Relaxed structures: Fm-3m YSe(100) on Fd-3m HfW2(100)

8 cells of YSe(100) on 5 of HfW2(100), with [010] along [01-3]; the film is strained by +4.1% and +4.1% in the plane and −1.0% along its normal. The learned potential PET-MAD placed the film on the substrate, for up to three pairs of terminations. DFT then relaxed up to 6 Å on each side of the interface, with the rest of the substrate held and the rest of the film rigid, and the same atoms of each slab alone.

The interface (35 Hf, 40 Se, 70 W and 40 Y atoms), relaxed in r2SCAN+rVV10:
185
Lattice="5.3444 10.6888 0 -10.6888 5.3444 0 0 0 40.32" pbc="T T F"
Hf -5.333 2.675 7.113
Hf 0.011 2.675 7.113
Hf -5.333 8.019 7.113
Hf 0.011 8.019 7.113
Hf -5.333 13.363 7.113
W -8.007 4.025 7.83
W -2.662 4.025 7.83
W -8.011 6.67 7.832
W -2.667 6.67 7.832
W 2.678 6.67 7.832
W -8.007 9.369 7.83
W -2.662 9.369 7.83
W 2.682 9.369 7.83
W -2.667 12.014 7.832
W 2.678 12.014 7.832
Hf -10.684 5.343 8.768
Hf -5.339 5.343 8.768
Hf 0.005 5.343 8.768
Hf -5.339 10.688 8.768
Hf 0.005 10.688 8.768
W -4.005 2.674 9.697
W -1.333 2.673 9.696
W -9.349 8.018 9.697
W -6.678 8.017 9.696
W -4.005 8.018 9.697
W -1.333 8.017 9.696
W 1.34 8.018 9.697
W -6.678 13.362 9.696
W -4.005 13.362 9.697
W -1.333 13.362 9.696
Hf -8.015 5.344 10.627
Hf -2.67 5.344 10.627
Hf -8.015 10.688 10.627
Hf -2.67 10.688 10.627
Hf 2.674 10.688 10.627
W 0.002 1.332 11.584
W -5.343 4.011 11.583
W 0.001 4.011 11.583
W -5.343 6.677 11.584
W 0.002 6.677 11.584
W -5.343 9.355 11.583
W 0.001 9.355 11.583
W -5.343 12.021 11.584
W 0.002 12.021 11.584
W -5.343 14.7 11.583
Hf -2.672 2.672 12.531
Hf -8.017 8.017 12.531
Hf -2.672 8.017 12.531
Hf 2.672 8.017 12.531
Hf -2.672 13.361 12.531
W -9.353 5.344 13.476
W -6.681 5.344 13.476
W -4.008 5.344 13.476
W -1.336 5.344 13.476
W 1.336 5.344 13.476
W -6.68 10.689 13.476
W -4.008 10.689 13.476
W -1.336 10.689 13.476
W 1.336 10.689 13.476
W 4.008 10.689 13.476
Hf -0.004 2.675 14.418
Hf -5.337 8.018 14.423
Hf 0.002 8.017 14.425
Hf -5.354 13.363 14.422
Hf 0.004 13.354 14.415
W -2.66 4.007 15.376
W -8.002 6.687 15.358
W -2.664 6.685 15.379
W 2.668 6.689 15.368
W -8.007 9.345 15.353
W -2.671 9.35 15.365
W 2.665 9.35 15.387
W -2.684 12.032 15.352
W 2.664 12.025 15.377
W -2.685 14.695 15.352
Hf -5.33 5.344 16.272
Hf 0.001 5.351 16.295
Hf -5.346 10.691 16.288
Hf 0 10.683 16.301
Hf 5.329 10.688 16.274
W -4.002 2.641 17.276
W -1.338 2.697 17.3
W -9.307 8.038 17.27
W -6.631 7.995 17.29
W -4.003 8.021 17.306
W -1.328 8.035 17.282
W 1.336 8.002 17.305
W 3.991 8.021 17.324
W -1.373 13.344 17.251
W -4.062 13.394 17.261
Hf -8.002 10.643 18.036
Hf -7.998 5.351 18.062
Hf -2.703 10.74 18.064
Hf -2.63 5.381 18.159
Hf 2.63 10.67 18.182
W 0.087 1.215 18.861
W -5.4 4.105 18.874
W -0.089 6.591 19.125
W 0.077 9.447 19.122
W -5.33 9.491 19.087
W -5.373 11.959 19.119
W 0.119 4.089 19.182
W -5.14 6.547 19.238
W -0.122 11.955 19.17
W -5.571 14.805 19.256
Y -2.642 8.402 20.227
Y -2.855 13.503 20.166
Y -7.824 7.966 20.269
Y 2.628 7.382 20.442
Se -0.025 8.017 21.482
Se -5.987 10.62 21.466
Y -1.657 5.267 21.599
Y -0.214 1.383 21.733
Se -2.794 2.664 21.742
Se 4.125 9.393 21.733
Y 1.455 10.713 21.65
Se -1.106 11.987 21.746
Y -5.348 4.043 21.774
Se 0.923 4.066 21.761
Se -8.116 5.377 21.763
Se -4.324 6.707 21.755
Y -5.522 10.694 24.257
Y -0.126 8.046 24.43
Y -2.806 2.685 24.537
Y 1.161 4.023 24.497
Y -8.143 5.342 24.51
Se -1.484 5.39 24.512
Y -4.129 6.716 24.503
Se 2.525 6.694 24.488
Se -6.838 8.044 24.506
Y 3.89 9.341 24.497
Se -2.813 9.389 24.46
Se 1.239 10.676 24.533
Y -1.413 12.032 24.485
Se -4.119 13.327 24.482
Se -0.124 1.333 24.566
Se -5.469 4.033 24.582
Y -0.131 1.347 27.373
Se -2.803 2.683 27.373
Y -5.475 4.02 27.373
Se 1.205 4.02 27.373
Se -8.147 5.356 27.373
Y -1.467 5.356 27.373
Se -4.139 6.692 27.373
Y 2.541 6.692 27.373
Y -6.811 8.028 27.373
Se -0.131 8.028 27.373
Y -2.803 9.364 27.373
Se 3.877 9.364 27.373
Se -5.475 10.7 27.373
Y 1.205 10.7 27.373
Se -1.467 12.036 27.373
Y -4.139 13.372 27.373
Se -0.127 1.348 30.151
Se -5.471 4.02 30.151
Se -1.463 5.356 30.151
Se 2.545 6.692 30.151
Se -6.807 8.028 30.151
Se -2.799 9.365 30.151
Se 1.209 10.701 30.151
Se -4.135 13.373 30.151
Y -2.797 2.682 30.259
Y 1.211 4.018 30.259
Y -8.141 5.354 30.259
Y -4.133 6.69 30.259
Y -0.125 8.026 30.259
Y 3.884 9.362 30.259
Y -5.469 10.698 30.259
Y -1.461 12.034 30.259
Y -0.126 1.346 32.85
Y -5.471 4.018 32.85
Y -1.462 5.354 32.85
Y 2.546 6.69 32.85
Y -6.807 8.026 32.85
Y -2.798 9.362 32.85
Y 1.21 10.698 32.85
Y -4.134 13.37 32.85
Se -2.798 2.684 33.196
Se 1.211 4.02 33.196
Se -8.142 5.356 33.196
Se -4.134 6.692 33.196
Se -0.126 8.029 33.196
Se 3.883 9.365 33.196
Se -5.47 10.701 33.196
Se -1.462 12.037 33.196

The strained slab of Fm-3m YSe(100) alone (40 Se and 40 Y atoms), relaxed in r2SCAN+rVV10:
80
Lattice="5.3444 10.6888 0 -10.6888 5.3444 0 0 0 25.6" pbc="T T F"
Se -2.792 2.69 6.92
Se 1.215 4.028 6.922
Se -8.138 5.366 6.922
Se -4.131 6.703 6.92
Se -0.121 8.039 6.921
Se 3.885 9.375 6.922
Se -5.466 10.707 6.92
Se -1.457 12.044 6.92
Y -0.121 1.356 7.311
Y -5.463 4.027 7.313
Y -1.459 5.365 7.313
Y 2.552 6.701 7.312
Y -6.802 8.037 7.311
Y -2.793 9.373 7.311
Y 1.212 10.71 7.311
Y -4.131 13.379 7.314
Y -2.797 2.703 9.871
Y 1.213 4.033 9.872
Y -8.137 5.357 9.872
Y -4.126 6.692 9.871
Y -0.124 8.029 9.871
Y 3.894 9.364 9.872
Y -5.467 10.717 9.87
Y -1.462 12.052 9.87
Se -0.123 1.356 10.03
Se -5.468 4.029 10.032
Se -1.456 5.364 10.032
Se 2.549 6.7 10.031
Se -6.801 8.036 10.03
Se -2.795 9.373 10.03
Se 1.216 10.708 10.029
Se -4.128 13.381 10.032
Y -0.123 1.359 12.805
Se -2.795 2.695 12.805
Y -5.467 4.031 12.805
Se 1.213 4.031 12.805
Se -8.139 5.367 12.805
Y -1.459 5.367 12.805
Se -4.131 6.703 12.805
Y 2.549 6.703 12.805
Y -6.803 8.039 12.805
Se -0.123 8.039 12.805
Y -2.795 9.376 12.805
Se 3.886 9.376 12.805
Se -5.467 10.712 12.805
Y 1.213 10.712 12.805
Se -1.459 12.048 12.805
Y -4.131 13.384 12.805
Se -0.119 1.359 15.584
Se -5.463 4.032 15.584
Se -1.455 5.368 15.584
Se 2.553 6.704 15.584
Se -6.799 8.04 15.584
Se -2.791 9.376 15.584
Se 1.217 10.712 15.584
Se -4.127 13.384 15.584
Y -2.789 2.693 15.691
Y 1.219 4.029 15.691
Y -8.133 5.366 15.691
Y -4.125 6.702 15.691
Y -0.117 8.038 15.691
Y 3.892 9.374 15.691
Y -5.461 10.71 15.691
Y -1.453 12.046 15.691
Y -0.118 1.357 18.282
Y -5.463 4.029 18.282
Y -1.454 5.365 18.282
Y 2.554 6.702 18.282
Y -6.799 8.038 18.282
Y -2.79 9.374 18.282
Y 1.218 10.71 18.282
Y -4.126 13.382 18.282
Se -2.79 2.696 18.629
Se 1.219 4.032 18.629
Se -8.134 5.368 18.629
Se -4.126 6.704 18.629
Se -0.118 8.04 18.629
Se 3.891 9.376 18.629
Se -5.462 10.712 18.629
Se -1.454 12.048 18.629

The interface (35 Hf, 40 Se, 70 W and 40 Y atoms), relaxed in r2SCAN+rVV10:
185
Lattice="5.3444 10.6888 0 -10.6888 5.3444 0 0 0 40.32" pbc="T T F"
W -8.012 4.111 7.334
W -2.668 4.111 7.334
W -8.011 6.581 7.336
W -2.667 6.581 7.336
W 2.678 6.581 7.336
W -8.013 9.455 7.334
W -2.668 9.455 7.334
W 2.676 9.455 7.334
W -2.667 11.925 7.336
W 2.678 11.925 7.336
Hf -10.683 5.346 8.183
Hf -5.339 5.346 8.183
Hf 0.006 5.346 8.183
Hf -5.339 10.691 8.183
Hf 0.006 10.691 8.183
W -4.009 2.676 9.057
W -1.326 2.672 9.058
W 1.336 2.676 9.057
W -6.67 8.017 9.058
W -4.009 8.021 9.057
W -1.326 8.017 9.058
W 1.336 8.021 9.057
W -6.67 13.361 9.058
W -4.009 13.365 9.057
W -1.326 13.361 9.058
Hf -8.012 5.344 10.005
Hf -2.668 5.344 10.005
Hf -8.012 10.688 10.005
Hf -2.668 10.688 10.005
Hf 2.676 10.688 10.005
W 0.002 1.333 10.958
W -5.342 4.009 10.96
W 0.003 4.009 10.96
W -5.342 6.678 10.958
W 0.002 6.678 10.958
W -5.342 9.354 10.96
W 0.003 9.354 10.96
W -5.342 12.022 10.958
W 0.002 12.022 10.958
W -5.342 14.698 10.96
Hf -2.672 2.673 11.89
Hf -8.017 8.017 11.89
Hf -2.672 8.017 11.89
Hf 2.672 8.017 11.89
Hf -2.672 13.361 11.89
W -9.353 5.344 12.859
W -6.681 5.344 12.859
W -4.008 5.344 12.859
W -1.336 5.344 12.859
W 1.336 5.344 12.859
W -6.68 10.689 12.859
W -4.008 10.689 12.859
W -1.336 10.689 12.859
W 1.336 10.689 12.859
W 4.008 10.689 12.859
Hf -5.344 2.672 13.804
Hf 0 2.672 13.804
Hf -5.344 8.017 13.804
Hf 0 8.017 13.804
Hf -5.344 13.361 13.804
W -2.687 6.66 14.749
W 2.663 6.678 14.723
W -8.028 9.347 14.745
W -2.676 9.342 14.713
W 2.691 9.363 14.733
W -2.663 12.041 14.723
W -2.662 1.341 14.757
W -8.007 4.026 14.764
W -2.682 3.999 14.772
W -8.014 6.683 14.772
Hf -5.349 10.679 15.648
Hf -0.019 5.327 15.702
Hf -10.666 5.362 15.734
Hf 0.013 10.708 15.653
Hf -5.35 5.339 15.763
W -4.024 8.003 16.642
W -1.34 7.991 16.578
W 1.331 8.013 16.575
W -6.663 13.379 16.601
W -4.007 13.389 16.612
W -4.034 2.657 16.685
W -1.329 2.666 16.688
W 1.322 2.69 16.684
W -6.659 8.024 16.656
W -1.318 13.367 16.674
Hf -2.659 10.688 17.386
Hf 2.611 5.373 17.487
Hf 2.733 10.675 17.525
Hf -2.697 5.306 17.572
Hf -8.005 5.372 17.587
W 0.023 9.432 18.343
W -5.413 11.928 18.337
W -5.223 9.406 18.538
W -0.067 4.105 18.617
W -0.068 6.682 18.572
W -0.07 11.957 18.603
W 0.104 1.28 18.667
W -5.438 4.013 18.72
W -5.292 6.68 18.703
W -5.28 14.723 18.682
Hf 2.641 8.015 19.136
Hf -2.716 2.47 19.237
Hf -2.564 8.145 19.185
Hf -7.929 8.258 19.209
Hf -2.81 13.206 19.224
Y -2.654 4.994 20.829
Y -8.091 5.677 20.802
Se -0.483 2.865 20.996
Y 1.079 5.549 21.188
Y 0.044 9.579 21.2
Y 4.027 10.552 21.196
Y -5.649 11.734 21.2
Se -5.372 5.379 21.251
Se -2.742 10.825 21.424
Se -4.235 14.19 21.448
Y -4.686 8.154 21.525
Se 1.567 11.99 21.522
Se -1.513 7.294 21.616
Se -7.302 9.233 21.645
Y -0.852 13.334 21.592
Se 2.568 8.033 21.723
Y -0.169 2.738 24.133
Se -2.771 4.127 24.157
Y -5.468 5.384 24.174
Se 1.123 5.423 24.25
Se -8.205 6.636 24.167
Se 3.96 10.709 24.235
Y -2.811 10.755 24.234
Y -1.52 6.766 24.336
Se -4.2 8.097 24.333
Y -6.891 9.358 24.349
Se -0.089 9.472 24.269
Se -5.512 11.997 24.259
Y 1.305 12.146 24.316
Se -1.419 13.384 24.35
Y -4.109 14.652 24.27
Y 2.56 8.064 24.401
Se -0.137 2.718 27.138
Y -2.809 4.054 27.138
Se -5.481 5.391 27.138
Y 1.199 5.391 27.138
Y -8.154 6.727 27.138
Se -1.473 6.727 27.138
Y -4.145 8.063 27.138
Se 2.535 8.063 27.138
Se -6.817 9.399 27.138
Y -0.137 9.399 27.138
Se -2.809 10.735 27.138
Y 3.871 10.735 27.138
Y -5.481 12.071 27.138
Se 1.199 12.071 27.138
Y -1.473 13.407 27.138
Se -4.145 14.743 27.138
Se -2.805 4.055 29.917
Se 1.203 5.391 29.917
Se -8.15 6.727 29.917
Se -4.141 8.063 29.917
Se -0.133 9.399 29.917
Se 3.875 10.736 29.917
Se -5.477 12.072 29.917
Se -1.469 13.408 29.917
Y -0.131 2.717 30.024
Y -5.475 5.389 30.024
Y -1.467 6.725 30.024
Y 2.541 8.061 30.024
Y -6.811 9.397 30.024
Y -2.803 10.733 30.024
Y 1.205 12.069 30.024
Y -4.139 14.742 30.024
Y -2.805 4.053 32.616
Y 1.204 5.389 32.616
Y -8.149 6.725 32.616
Y -4.141 8.061 32.616
Y -0.132 9.397 32.616
Y 3.876 10.733 32.616
Y -5.477 12.069 32.616
Y -1.468 13.405 32.616
Se -0.132 2.719 32.962
Se -5.476 5.391 32.962
Se -1.468 6.727 32.962
Se 2.54 8.063 32.962
Se -6.812 9.4 32.962
Se -2.804 10.736 32.962
Se 1.204 12.072 32.962
Se -4.14 14.744 32.962
